Relaxed point defects in Sm3TaO7 (C2221)

Each is one defect in a periodic cell, named by the atoms that it adds and removes. Nearby atoms may have rearranged, and its site needn't be the most stable one. Unless it was free, the lattice is the bulk crystal's, which may come from another functional.

O in place of one Sm atom (O43Sm17Ta6, charge -2, atomic moments summing to 0.9 μB), loosely relaxed in r2SCAN:
66
Lattice="3.8326 -5.3551 -7.5702 3.8326 5.3551 -7.5702 7.6652 0 7.5702" pbc="T T T"
Sm 7.296 0.004 -11.284
Sm 5.603 -2.54 -9.459
O 7.677 -1.376 -9.534
O 11.486 -0.704 -9.484
O 7.613 1.468 -9.47
Sm 5.847 2.96 -9.464
O 5.212 1.32 -7.889
O 9.84 1.247 -7.783
Sm 7.849 -0.032 -7.616
Ta 11.432 -0.024 -7.595
O 9.855 -1.315 -7.443
O 5.175 -1.424 -7.326
O 6.507 3.904 -7.293
O 3.81 -4.371 -6.051
Sm 5.969 -2.976 -5.774
Sm 5.648 2.427 -5.758
Sm 9.49 -2.896 -5.745
O 7.654 -1.549 -5.726
O 3.858 0.625 -5.717
O 11.435 0.684 -5.705
O 7.667 1.33 -5.715
Sm 9.678 2.481 -5.683
O 3.855 3.814 -5.421
O 3.842 -3.369 -4.991
O 2.39 -1.273 -4.094
O 5.406 -1.329 -4.054
O 10.04 -1.324 -4.107
O 6.424 3.876 -4.126
O 12.952 -1.291 -4.019
O 9.225 4.041 -4.006
Ta 3.871 -0.053 -3.841
Sm 7.517 -0.038 -3.813
Ta 11.425 0.025 -3.8
Ta 7.672 5.307 -3.82
O 6.263 -4.097 -3.567
O 9.151 -4.068 -3.618
O 5.433 1.248 -3.641
O 12.94 1.318 -3.589
O 10.026 1.33 -3.532
O 2.647 1.423 -3.52
O 11.52 -3.77 -2.227
O 11.479 3.79 -2.115
Sm 9.723 -2.519 -1.964
O 7.655 -1.419 -1.965
O 7.694 1.453 -1.954
Sm 5.882 2.812 -1.979
Sm 5.619 -2.551 -1.936
O 3.899 -0.712 -1.942
O 11.46 -0.644 -1.925
Sm 9.469 2.897 -1.802
O 8.796 -3.94 -0.386
O 2.739 1.418 -0.359
O 5.51 1.243 -0.248
O 9.994 1.302 -0.192
Sm 7.631 -0.031 -0.052
Ta 3.943 -0.04 -0.048
Ta 11.48 -0.025 -0.032
O 5.483 -1.329 0.154
O 9.986 -1.346 0.171
O 8.813 3.908 0.376
Sm 9.374 -2.892 1.768
O 3.904 0.614 1.849
O 7.665 -1.531 1.858
O 7.688 1.342 1.885
Sm 9.685 2.423 1.935
Sm 7.448 -0.061 3.801

O in place of one Sm atom (O43Sm17Ta6, charge -4, atomic moments summing to 0.9 μB), loosely relaxed in r2SCAN:
66
Lattice="3.8326 -5.3551 -7.5702 3.8326 5.3551 -7.5702 7.6652 0 7.5702" pbc="T T T"
Sm 7.32 -0.104 -11.329
O 7.741 -1.504 -9.489
O 11.51 -0.734 -9.457
Sm 5.582 -2.53 -9.393
O 7.598 1.391 -9.401
Sm 5.821 2.888 -9.429
O 5.05 1.43 -7.857
O 9.939 1.246 -7.778
Sm 7.88 -0.108 -7.587
Ta 11.493 -0.041 -7.569
O 5.686 -0.975 -7.468
O 9.908 -1.34 -7.389
O 3.951 -2.151 -7.266
O 6.491 3.863 -7.26
Sm 5.755 -2.955 -5.762
Sm 9.445 -2.921 -5.695
O 3.845 0.483 -5.676
O 11.48 0.638 -5.686
O 7.698 1.277 -5.691
Sm 5.6 2.388 -5.739
Sm 9.723 2.436 -5.653
O 7.641 -1.62 -5.635
O 3.84 3.627 -5.338
O 3.822 -3.912 -5.233
O 2.432 -1.357 -4.065
O 10.007 -1.326 -4.068
O 6.422 3.844 -4.088
O 5.365 -1.401 -4.024
O 12.921 -1.344 -4.006
O 9.209 4.02 -4.008
Ta 3.849 -0.073 -3.774
Sm 7.515 -0.113 -3.815
Ta 11.451 0.007 -3.786
Ta 7.65 5.292 -3.794
O 9.131 -4.088 -3.582
O 5.443 1.181 -3.601
O 6.26 -4.123 -3.504
O 10.041 1.318 -3.524
O 12.932 1.281 -3.539
O 2.625 1.36 -3.456
O 11.522 -3.735 -2.36
O 11.479 3.806 -2.111
O 7.603 -1.503 -1.976
Sm 5.92 2.783 -1.959
Sm 5.575 -2.591 -1.909
Sm 9.743 -2.507 -1.917
O 3.872 -0.749 -1.892
O 11.459 -0.664 -1.911
O 7.712 1.387 -1.901
Sm 9.495 2.846 -1.776
O 8.932 -4.001 -0.34
O 2.598 1.35 -0.296
O 5.411 1.247 -0.241
O 10.097 1.355 -0.174
Ta 3.878 -0.056 0.002
Sm 7.543 -0.096 -0.025
Ta 11.469 -0.104 -0.005
O 9.643 -1.103 0.085
O 5.45 -1.338 0.207
O 8.851 3.874 0.384
Sm 9.592 -2.849 1.738
O 7.686 -1.607 1.92
O 3.852 0.597 1.882
O 7.636 1.292 1.867
Sm 9.716 2.381 1.942
Sm 7.416 -0.093 3.778

O in place of one Ta atom (O43Sm18Ta5, charge +1, atomic moments summing to 1.7 μB), loosely relaxed in r2SCAN:
66
Lattice="3.8326 -5.3551 -7.5702 3.8326 5.3551 -7.5702 7.6652 0 7.5702" pbc="T T T"
Sm 7.368 0.096 -11.345
Sm 5.611 -2.435 -9.46
O 7.654 -1.383 -9.497
O 11.489 -0.574 -9.478
O 7.593 1.449 -9.453
Sm 5.855 2.941 -9.518
O 5.596 -4.154 -7.837
O 5.159 1.477 -7.828
O 9.967 1.375 -7.743
Sm 7.753 -0.021 -7.561
Ta 11.422 0.032 -7.612
Ta 3.891 0.037 -7.543
Sm 15.06 0.07 -7.505
O 9.898 -1.266 -7.441
O 5.41 -1.206 -7.363
O 6.615 3.81 -7.287
O 7.75 -4.397 -5.655
Sm 5.864 -2.925 -5.73
Sm 9.517 -2.856 -5.731
O 7.683 -1.508 -5.678
O 3.828 0.631 -5.678
O 7.626 1.309 -5.654
O 3.873 3.928 -5.7
O 3.72 -3.899 -5.59
O 11.415 0.674 -5.649
Sm 5.581 2.408 -5.637
Sm 9.64 2.398 -5.516
O 6.489 3.947 -4.187
O 10.098 -1.373 -4.071
O 5.36 -1.318 -4.106
O 2.189 -1.165 -4.077
O 12.994 -1.249 -4.002
Ta 7.709 -5.239 -3.949
O 9.245 4.082 -3.949
Sm 7.384 -0.143 -3.849
Ta 11.436 0.005 -3.768
Ta 3.8 -0.026 -3.691
O 5.384 1.286 -3.581
O 12.933 1.359 -3.558
O 6.172 -4.099 -3.538
O 9.257 -4.04 -3.543
O 2.587 1.472 -3.469
O 9.968 1.298 -3.42
O 3.837 -0.934 -2.059
Sm 5.851 3.104 -2.105
O 11.513 -3.881 -1.873
Sm 5.573 -2.521 -1.935
Sm 9.701 -2.461 -1.92
O 7.661 -1.405 -1.863
O 11.48 -0.674 -1.886
Sm 9.43 2.927 -1.82
O 11.41 3.966 -1.783
O 7.494 1.48 -1.68
O 6.278 1.227 -0.813
O 9.102 -4.038 -0.23
O 9.97 1.291 -0.209
Sm 8.014 -0.071 0.105
O 5.032 -1.385 0.338
O 10.07 -1.335 0.252
O 3.851 -0.712 0.25
O 9 4.026 0.32
O 7.54 -1.508 1.817
Sm 9.372 -2.824 1.907
O 7.735 1.358 1.966
Sm 9.747 2.484 1.954
Sm 7.491 -0.062 3.787

O in place of one Ta atom (O43Sm18Ta5, charge +3, atomic moments summing to 1.7 μB), loosely relaxed in r2SCAN:
66
Lattice="3.8326 -5.3551 -7.5702 3.8326 5.3551 -7.5702 7.6652 0 7.5702" pbc="T T T"
Sm 7.336 0.066 -11.354
Sm 5.573 -2.456 -9.477
O 7.602 -1.384 -9.503
O 11.52 -0.569 -9.488
O 7.624 1.434 -9.477
Sm 5.846 2.864 -9.536
O 5.343 1.335 -7.772
O 5.887 -4.295 -7.694
O 9.926 1.37 -7.697
Sm 7.61 -0.022 -7.573
Ta 11.404 0.013 -7.61
O 9.903 -1.292 -7.465
Ta 3.915 -0.003 -7.506
Sm 15.001 0 -7.507
O 5.907 4.227 -7.409
O 5.373 -1.344 -7.342
Sm 9.538 -2.889 -5.754
O 3.723 -3.901 -5.662
O 3.811 0.623 -5.655
O 7.563 1.338 -5.665
Sm 5.921 -2.924 -5.606
O 7.688 -1.502 -5.647
O 11.419 0.653 -5.635
Sm 5.536 2.437 -5.629
O 3.811 3.92 -5.636
Sm 9.561 2.215 -5.45
O 6.524 3.941 -4.208
O 10.182 -1.448 -4.097
O 5.327 -1.332 -4.067
O 2.173 -1.243 -4.092
O 13.007 -1.303 -3.959
O 9.33 4.048 -3.987
Sm 7.314 -0.128 -3.84
Ta 11.44 -0.05 -3.751
O 9.32 -4.061 -3.557
Ta 3.765 -0.065 -3.649
O 5.273 1.303 -3.567
O 12.954 1.323 -3.593
O 6.281 -4.073 -3.525
O 9.93 1.211 -3.403
O 2.401 1.329 -3.442
Sm 5.83 3.161 -2.128
O 3.836 -0.97 -1.988
Sm 5.611 -2.566 -1.923
Sm 9.696 -2.485 -1.923
O 7.677 -1.371 -1.917
O 11.491 -0.685 -1.863
Sm 9.461 2.962 -1.873
O 11.482 -3.888 -1.813
O 7.503 1.528 -1.768
O 11.427 3.972 -1.814
O 6.327 1.251 -0.915
O 10.1 1.345 -0.27
O 9.067 -4.027 -0.223
Sm 8.151 0.06 -0.066
O 2.851 -0.034 0.006
O 10.056 -1.313 0.276
O 9.028 4.04 0.303
O 6.288 -1.206 0.835
O 7.423 -1.518 1.585
Sm 9.44 -2.882 1.882
O 3.986 0.892 1.892
O 7.75 1.29 1.903
Sm 9.728 2.461 1.964
Ta 3.962 0.074 3.598
Sm 7.59 0.112 3.934

O in place of one Ta atom (O43Sm18Ta5, charge -1, atomic moments summing to 1.7 μB), loosely relaxed in r2SCAN:
66
Lattice="3.8326 -5.3551 -7.5702 3.8326 5.3551 -7.5702 7.6652 0 7.5702" pbc="T T T"
Sm 7.386 0.02 -11.332
O 7.665 -1.428 -9.452
O 11.488 -0.639 -9.469
Sm 5.869 2.947 -9.499
Sm 5.613 -2.562 -9.378
O 7.614 1.447 -9.435
O 5.216 1.375 -7.859
O 5.841 -4.101 -7.689
O 9.913 1.328 -7.721
Sm 7.839 -0.012 -7.561
Ta 11.471 -0.013 -7.601
Ta 3.888 0.013 -7.519
O 9.912 -1.341 -7.427
O 5.837 4.083 -7.442
O 5.269 -1.326 -7.29
Sm 5.888 -2.951 -5.667
Sm 9.446 -2.842 -5.653
O 7.665 -1.454 -5.673
O 11.456 0.637 -5.666
O 3.842 0.666 -5.671
O 7.637 1.423 -5.69
Sm 5.587 2.521 -5.731
O 7.699 -4.452 -5.592
O 3.77 -3.953 -5.614
Sm 9.711 2.405 -5.551
O 3.784 3.886 -5.593
O 2.337 -1.285 -4.132
O 6.356 3.963 -4.107
O 5.387 -1.303 -4.046
O 10.096 -1.34 -4.048
O 12.993 -1.316 -3.951
O 9.182 4.067 -4.02
Ta 7.668 -5.29 -3.914
Sm 7.37 -0.006 -3.806
Ta 11.493 -0.01 -3.752
Ta 3.806 -0.072 -3.681
O 5.337 1.292 -3.562
O 13.005 1.302 -3.593
O 6.167 -4.094 -3.485
O 9.203 -4.053 -3.529
O 2.487 1.351 -3.462
O 10.121 1.37 -3.48
O 11.46 -3.882 -1.958
O 3.838 -0.921 -2
Sm 5.91 2.947 -2.05
Sm 5.584 -2.533 -1.929
Sm 9.716 -2.47 -1.925
O 7.654 -1.391 -1.925
O 11.49 -0.664 -1.874
O 7.649 1.488 -1.899
O 11.437 3.969 -1.933
Sm 9.421 2.904 -1.835
O 8.993 -4.006 -0.291
O 5.56 1.118 -0.202
O 9.992 1.319 -0.194
Sm 0.131 0.019 0.008
O 4.76 0.007 -0.026
Sm 7.967 0.002 -0.015
O 9.999 -1.303 0.209
O 5.558 -1.102 0.168
O 8.976 3.992 0.329
Sm 9.416 -2.878 1.847
O 7.612 -1.507 1.838
O 7.675 1.377 1.896
Sm 9.723 2.453 1.983
Sm 7.432 -0.017 3.775

O in place of one Ta atom (O43Sm18Ta5, charge -3), loosely relaxed in r2SCAN:
66
Lattice="3.8326 -5.3551 -7.5702 3.8326 5.3551 -7.5702 7.6652 0 7.5702" pbc="T T T"
Sm 7.515 0.026 -11.356
Sm 5.852 2.894 -9.593
O 7.737 -1.442 -9.474
O 11.501 -0.653 -9.467
Sm 5.641 -2.482 -9.365
O 7.584 1.401 -9.429
O 5.008 1.538 -7.916
O 9.996 1.358 -7.77
O 5.774 -3.911 -7.689
Sm 4.062 -5.227 -7.594
Sm 7.877 -0.043 -7.567
Ta 11.484 0.01 -7.624
Ta 3.862 0.042 -7.549
O 9.908 -1.221 -7.381
O 6.137 3.894 -7.433
O 5.423 -1.102 -7.319
Sm 9.477 -2.92 -5.766
Sm 5.901 -2.897 -5.701
O 7.695 -1.495 -5.688
O 3.846 0.672 -5.679
O 11.466 0.674 -5.687
Sm 5.617 2.447 -5.682
O 3.878 3.919 -5.7
O 3.769 -3.914 -5.637
O 7.631 1.303 -5.64
Sm 9.672 2.435 -5.568
O 7.68 -4.38 -5.549
O 2.232 -1.205 -4.162
O 5.336 -1.315 -4.055
O 6.369 3.945 -4.115
O 13.048 -1.278 -3.999
O 10.063 -1.234 -4.049
O 9.202 4.094 -4.006
Ta 7.623 -5.287 -3.915
Sm 7.354 -0.104 -3.823
Ta 11.535 0.009 -3.791
Ta 3.775 -0.043 -3.686
O 13.127 1.293 -3.667
O 6.086 -4.129 -3.48
O 9.18 -4.042 -3.504
O 5.343 1.251 -3.545
O 2.561 1.438 -3.449
O 10.406 1.532 -3.428
O 7.822 1.48 -2.172
O 11.48 -3.829 -2.023
O 3.766 -0.91 -2.036
Sm 5.509 -2.492 -1.881
Sm 9.715 -2.442 -1.941
O 7.598 -1.411 -1.856
O 11.525 -0.658 -1.896
Sm 5.944 2.773 -1.879
O 11.499 4.038 -1.87
Sm 9.47 2.939 -1.826
O 9.102 -4.04 -0.289
O 5.91 1.338 -0.162
O 9.901 1.295 -0.177
Sm 7.793 0.157 -0.055
O 10.114 -1.359 0.204
O 4.679 -1.853 0.26
O 8.924 3.949 0.34
O 3.636 -0.898 0.538
O 7.535 -1.468 1.691
Sm 9.391 -2.85 1.819
O 7.762 1.413 2.04
Sm 9.766 2.479 1.965
Sm 7.418 0 3.777

O in place of one Ta atom (O43Sm18Ta5, charge -5), loosely relaxed in r2SCAN:
66
Lattice="3.8326 -5.3551 -7.5702 3.8326 5.3551 -7.5702 7.6652 0 7.5702" pbc="T T T"
Sm 7.434 -0.027 -11.352
O 11.483 -0.669 -9.465
O 7.662 1.402 -9.518
Sm 5.943 2.917 -9.486
O 7.679 -1.442 -9.447
Sm 5.597 -2.483 -9.34
O 5.075 1.42 -7.957
O 9.904 1.283 -7.79
O 5.763 -3.865 -7.669
Sm 7.871 0.018 -7.575
Ta 11.452 0.012 -7.622
O 9.889 -1.215 -7.365
O 5.872 4.072 -7.441
O 5.304 -1.175 -7.266
O 7.069 3.219 -7.343
Sm 9.425 -2.918 -5.78
Sm 5.887 -2.889 -5.668
O 7.663 -1.483 -5.725
O 3.825 0.709 -5.679
O 11.467 0.708 -5.692
Sm 5.615 2.499 -5.748
Sm 9.69 2.618 -5.724
O 3.789 3.882 -5.664
O 3.789 -3.972 -5.611
O 7.72 1.327 -5.642
O 2.543 -1.376 -4.138
O 10.098 -1.273 -4.1
O 6.256 4.045 -4.129
O 5.4 -1.254 -4.016
O 13.026 -1.288 -3.984
O 9.145 4.097 -4.002
Ta 7.599 -5.261 -3.939
Sm 7.398 -0.033 -3.85
Ta 11.493 0.039 -3.789
Ta 3.826 -0.025 -3.645
O 5.358 1.328 -3.59
O 13.086 1.289 -3.612
O 9.177 -4.023 -3.547
O 2.453 1.365 -3.457
O 6.244 -3.987 -3.445
O 10.304 1.473 -3.422
O 7.762 1.499 -2.133
Sm 9.689 -2.397 -1.952
O 7.685 -1.381 -2.022
O 11.436 -3.834 -1.934
O 3.833 -0.744 -1.936
O 11.484 -0.672 -1.898
Sm 5.925 2.836 -1.897
O 11.483 4.018 -1.898
Sm 5.557 -2.383 -1.786
Sm 9.449 2.915 -1.834
O 9.012 -3.989 -0.311
O 9.941 1.341 -0.187
O 5.862 1.464 -0.187
Ta 11.468 0.044 0.043
Sm 0.244 0.115 -0.02
Sm 7.594 0.068 -0.036
O 5.962 -1.386 0.15
O 10.032 -1.345 0.203
O 8.916 3.976 0.344
Sm 9.422 -2.87 1.857
O 3.82 0.847 1.924
O 7.685 1.403 2.017
Sm 9.714 2.436 1.969
O 7.73 -1.487 2.15
Sm 7.353 0.031 3.823

O in place of one Ta atom (O43Sm18Ta5, charge -7), loosely relaxed in r2SCAN:
66
Lattice="3.8326 -5.3551 -7.5702 3.8326 5.3551 -7.5702 7.6652 0 7.5702" pbc="T T T"
Sm 7.697 -0.004 -11.337
O 11.456 -0.7 -9.523
Sm 5.887 2.939 -9.505
Sm 5.57 -2.465 -9.376
O 7.636 -1.461 -9.421
O 7.641 1.454 -9.441
O 5.199 1.35 -7.928
O 9.902 1.25 -7.811
O 5.738 -3.877 -7.718
Ta 11.436 -0.007 -7.69
Sm 7.8 -0.034 -7.584
O 5.705 3.983 -7.572
Ta 3.852 0.041 -7.536
O 9.88 -1.245 -7.391
O 5.374 -1.186 -7.32
O 7.626 1.31 -5.759
Sm 5.756 2.765 -5.779
Sm 5.876 -2.888 -5.72
Sm 9.446 -2.894 -5.75
O 7.674 -1.443 -5.71
O 3.785 0.617 -5.674
O 11.528 0.606 -5.738
Sm 9.534 2.74 -5.744
O 7.654 -4.266 -5.637
O 3.761 -3.953 -5.627
O 3.772 3.915 -5.649
O 7.648 3.958 -5.566
O 2.441 -1.343 -4.143
O 5.387 -1.272 -4.063
O 10.129 -1.328 -4.099
O 13.007 -1.324 -4.004
Sm 7.366 0.002 -3.891
O 5.889 4.126 -3.861
Ta 11.52 0.03 -3.833
O 9.323 4.117 -3.823
Ta 3.818 -0.047 -3.66
O 6.109 -4.1 -3.607
O 9.142 -4.079 -3.591
O 5.337 1.291 -3.576
O 13.032 1.306 -3.616
O 10.221 1.409 -3.509
O 2.481 1.361 -3.447
O 7.705 -1.376 -2.097
O 7.728 1.505 -2.15
O 11.432 -3.847 -2.001
Sm 9.695 -2.425 -2.002
O 3.857 -0.864 -1.973
O 11.465 3.99 -1.965
Sm 5.619 -2.483 -1.921
O 11.489 -0.658 -1.914
Sm 5.88 2.814 -1.868
Sm 9.452 2.897 -1.865
O 8.957 -3.977 -0.369
O 10.003 1.318 -0.219
O 5.857 1.417 -0.149
O 5.908 -1.43 -0.004
Sm 0.24 0.047 -0.041
Sm 7.548 0.022 -0.049
O 10.122 -1.418 0.187
O 8.946 3.957 0.276
Sm 9.384 -2.899 1.836
O 7.682 -1.458 1.996
O 7.727 1.408 1.982
Sm 9.758 2.438 1.953
Ta 3.777 -0.091 3.427
Sm 7.398 0.029 3.801

O in place of one Ta atom (O43Sm18Ta5, charge +2, atomic moments summing to 0.9 μB), loosely relaxed in r2SCAN:
66
Lattice="3.8326 -5.3551 -7.5702 3.8326 5.3551 -7.5702 7.6652 0 7.5702" pbc="T T T"
Sm 7.368 0.07 -11.35
Sm 5.572 -2.452 -9.487
O 7.616 -1.392 -9.496
O 11.494 -0.584 -9.484
O 7.636 1.457 -9.47
Sm 5.857 2.872 -9.54
O 5.328 1.346 -7.785
O 5.875 -4.274 -7.693
O 9.919 1.329 -7.709
Sm 7.633 -0.023 -7.579
Ta 11.399 0 -7.611
O 9.919 -1.32 -7.452
Ta 3.904 -0.003 -7.515
Sm 15 0.001 -7.531
O 5.902 4.234 -7.423
O 5.37 -1.344 -7.349
Sm 9.525 -2.913 -5.767
O 3.733 -3.912 -5.67
O 7.695 -1.488 -5.652
O 3.822 0.615 -5.658
O 7.573 1.362 -5.687
Sm 5.912 -2.903 -5.592
O 11.43 0.647 -5.649
Sm 5.539 2.439 -5.642
O 3.811 3.919 -5.649
Sm 9.593 2.277 -5.49
O 6.454 3.971 -4.202
O 10.2 -1.458 -4.112
O 2.215 -1.239 -4.091
O 5.355 -1.315 -4.042
O 13.024 -1.291 -3.963
O 9.262 4.041 -3.943
Sm 7.341 -0.102 -3.834
Ta 11.442 -0.042 -3.768
O 9.295 -4.067 -3.574
Ta 3.784 -0.06 -3.647
O 5.311 1.308 -3.587
O 12.965 1.324 -3.598
O 6.269 -4.047 -3.49
O 9.957 1.224 -3.409
O 2.474 1.362 -3.435
Sm 5.836 3.13 -2.109
O 3.848 -0.948 -1.973
O 11.49 -3.905 -1.858
Sm 5.634 -2.521 -1.863
Sm 9.706 -2.493 -1.943
O 7.702 -1.375 -1.939
O 11.492 -0.68 -1.875
Sm 9.443 2.932 -1.858
O 7.511 1.502 -1.774
O 11.419 3.947 -1.831
O 6.299 1.209 -0.916
O 9.066 -4.038 -0.244
O 10.081 1.32 -0.245
O 2.856 -0.017 0.002
Sm 8.07 -0.004 -0.021
O 10.064 -1.325 0.254
O 9.036 4.027 0.3
O 6.258 -1.16 0.891
O 7.484 -1.523 1.692
Sm 9.415 -2.873 1.873
O 3.933 0.904 1.907
O 7.751 1.321 1.922
Sm 9.729 2.458 1.965
Ta 3.917 0.079 3.613
Sm 7.51 0.035 3.864

O in place of one Ta atom (O43Sm18Ta5, charge -2, atomic moments summing to 0.9 μB), loosely relaxed in r2SCAN:
66
Lattice="3.8326 -5.3551 -7.5702 3.8326 5.3551 -7.5702 7.6652 0 7.5702" pbc="T T T"
Sm 7.515 0.021 -11.347
Sm 5.815 2.856 -9.582
O 7.739 -1.455 -9.477
O 11.497 -0.645 -9.456
Sm 5.643 -2.502 -9.373
O 7.584 1.398 -9.39
O 5.044 1.558 -7.845
O 5.695 -3.944 -7.696
O 10.006 1.396 -7.743
Sm 3.886 -5.158 -7.6
Sm 7.855 -0.076 -7.56
Ta 3.865 0.034 -7.553
Ta 11.478 0.012 -7.613
O 9.92 -1.212 -7.363
O 5.435 -1.107 -7.33
O 6.286 3.997 -7.327
Sm 9.465 -2.945 -5.766
Sm 5.889 -2.936 -5.714
O 7.686 -1.531 -5.686
O 3.826 0.638 -5.671
O 11.487 0.684 -5.683
O 7.644 1.309 -5.657
O 3.9 3.919 -5.727
O 7.668 -4.483 -5.583
O 3.743 -3.898 -5.599
Sm 5.587 2.391 -5.623
Sm 9.694 2.409 -5.516
O 5.332 -1.332 -4.071
O 2.171 -1.19 -4.14
O 10.053 -1.214 -4.05
O 6.409 3.91 -4.128
O 13.051 -1.273 -4.012
O 9.225 4.102 -3.987
Ta 7.637 -5.307 -3.897
Sm 7.361 -0.127 -3.827
Ta 11.54 -0.002 -3.791
Ta 3.762 -0.073 -3.7
O 5.343 1.226 -3.551
O 13.136 1.297 -3.645
O 6.08 -4.143 -3.493
O 9.149 -4.018 -3.523
O 2.585 1.434 -3.446
O 10.433 1.556 -3.436
O 7.828 1.469 -2.17
O 11.461 -3.809 -2.073
O 3.762 -0.987 -2.062
Sm 5.528 -2.547 -1.915
Sm 9.702 -2.431 -1.948
O 7.579 -1.415 -1.857
O 11.532 -0.645 -1.897
Sm 5.942 2.762 -1.873
Sm 9.474 2.936 -1.827
O 11.503 4.052 -1.834
O 9.16 -4.066 -0.278
O 5.898 1.328 -0.164
O 9.918 1.295 -0.189
Sm 7.797 0.153 -0.063
O 10.123 -1.358 0.208
O 4.68 -1.628 0.336
O 3.674 -0.724 0.271
O 8.938 3.961 0.34
O 7.512 -1.472 1.67
Sm 9.382 -2.83 1.83
O 7.764 1.412 2.024
Sm 9.765 2.477 1.957
Sm 7.457 -0.008 3.765

O in place of one Ta atom (O43Sm18Ta5, charge -4, atomic moments summing to 0.9 μB), loosely relaxed in r2SCAN:
66
Lattice="3.8326 -5.3551 -7.5702 3.8326 5.3551 -7.5702 7.6652 0 7.5702" pbc="T T T"
Sm 7.461 -0.008 -11.337
O 7.7 -1.449 -9.457
O 11.5 -0.667 -9.468
O 7.627 1.416 -9.463
Sm 5.913 2.933 -9.517
Sm 5.613 -2.492 -9.363
O 5.105 1.51 -7.874
O 9.967 1.284 -7.813
O 5.659 -3.91 -7.678
Sm 3.857 -5.162 -7.61
Sm 7.857 -0.033 -7.571
Ta 11.475 -0.005 -7.625
Ta 3.85 0.051 -7.54
O 5.931 4.188 -7.407
O 9.918 -1.221 -7.346
O 5.414 -1.128 -7.322
O 7.07 3.402 -7.285
Sm 9.433 -2.915 -5.756
Sm 5.881 -2.907 -5.693
O 7.67 -1.495 -5.709
O 3.84 0.678 -5.672
O 11.488 0.707 -5.7
O 7.683 1.339 -5.673
Sm 9.694 2.586 -5.723
O 3.804 3.887 -5.7
O 3.772 -3.951 -5.577
Sm 5.582 2.468 -5.647
O 2.445 -1.32 -4.116
O 10.068 -1.245 -4.065
O 6.273 4.016 -4.111
O 5.389 -1.273 -4.03
O 13.031 -1.279 -4.004
O 9.152 4.088 -4.018
Ta 7.601 -5.268 -3.943
Sm 7.42 -0.058 -3.845
Ta 11.507 0.039 -3.801
Ta 3.823 -0.036 -3.652
O 5.373 1.305 -3.582
O 13.09 1.307 -3.594
O 6.178 -4.04 -3.48
O 9.151 -4.023 -3.531
O 2.525 1.405 -3.457
O 10.321 1.493 -3.454
O 7.76 1.474 -2.128
O 11.441 -3.815 -2.024
O 7.67 -1.407 -1.986
O 3.818 -0.792 -1.954
Sm 9.707 -2.387 -1.94
O 11.518 -0.641 -1.901
Sm 5.938 2.829 -1.89
O 11.475 4.03 -1.868
Sm 5.557 -2.419 -1.823
Sm 9.45 2.882 -1.84
O 9.156 -4.072 -0.276
O 9.963 1.3 -0.197
O 5.836 1.46 -0.172
Sm 7.513 0.037 -0.017
O 5.802 -1.393 0.147
O 10.161 -1.399 0.222
O 8.927 3.94 0.331
Sm 9.423 -2.853 1.875
O 3.815 0.849 1.923
O 7.704 -1.456 2.017
O 7.687 1.401 2.023
Sm 9.717 2.422 1.954
Sm 7.345 0.007 3.802

O in place of one Ta atom (O43Sm18Ta5, charge -6, atomic moments summing to 0.9 μB), loosely relaxed in r2SCAN:
66
Lattice="3.8326 -5.3551 -7.5702 3.8326 5.3551 -7.5702 7.6652 0 7.5702" pbc="T T T"
Sm 7.661 -0.017 -11.341
O 11.456 -0.684 -9.53
Sm 5.901 2.926 -9.537
Sm 5.576 -2.459 -9.391
O 7.635 -1.462 -9.419
O 7.64 1.444 -9.449
O 5.184 1.408 -7.894
O 9.907 1.257 -7.806
O 5.748 -3.894 -7.715
Ta 11.442 -0.005 -7.688
Sm 7.809 -0.04 -7.58
O 5.761 4.014 -7.552
Ta 3.848 0.046 -7.536
O 9.882 -1.243 -7.395
O 5.381 -1.175 -7.329
Sm 9.453 -2.895 -5.757
Sm 5.724 2.703 -5.758
Sm 9.565 2.717 -5.777
O 7.647 -4.302 -5.653
Sm 5.873 -2.873 -5.714
O 7.679 -1.454 -5.704
O 3.797 0.629 -5.673
O 11.527 0.612 -5.738
O 7.636 1.321 -5.748
O 3.782 3.907 -5.692
O 3.77 -3.955 -5.627
O 7.622 3.969 -5.605
O 2.438 -1.337 -4.145
O 5.39 -1.271 -4.06
O 10.143 -1.332 -4.095
O 13.035 -1.313 -3.999
Sm 7.375 -0.002 -3.885
O 5.894 4.122 -3.862
O 9.274 4.094 -3.852
Ta 11.519 0.035 -3.835
Ta 3.82 -0.043 -3.658
O 6.13 -4.089 -3.605
O 9.125 -4.084 -3.597
O 5.342 1.292 -3.58
O 13.046 1.304 -3.623
O 10.225 1.414 -3.515
O 2.486 1.365 -3.446
O 7.706 -1.381 -2.084
O 7.727 1.497 -2.135
O 11.434 -3.852 -2.002
Sm 9.693 -2.424 -1.997
O 3.849 -0.871 -1.973
Sm 5.62 -2.478 -1.916
O 11.501 -0.643 -1.914
Sm 5.879 2.812 -1.865
Sm 9.443 2.885 -1.858
O 11.474 3.983 -1.936
O 8.974 -3.983 -0.363
O 9.999 1.318 -0.215
O 5.846 1.416 -0.144
O 5.889 -1.417 -0.002
Sm 7.543 0.024 -0.049
Sm 0.21 0.073 -0.039
O 10.123 -1.403 0.189
O 8.931 3.948 0.277
Sm 9.39 -2.895 1.832
O 7.681 -1.464 1.998
O 7.723 1.397 1.995
Sm 9.744 2.435 1.952
Ta 3.752 -0.077 3.457
Sm 7.385 0.016 3.798
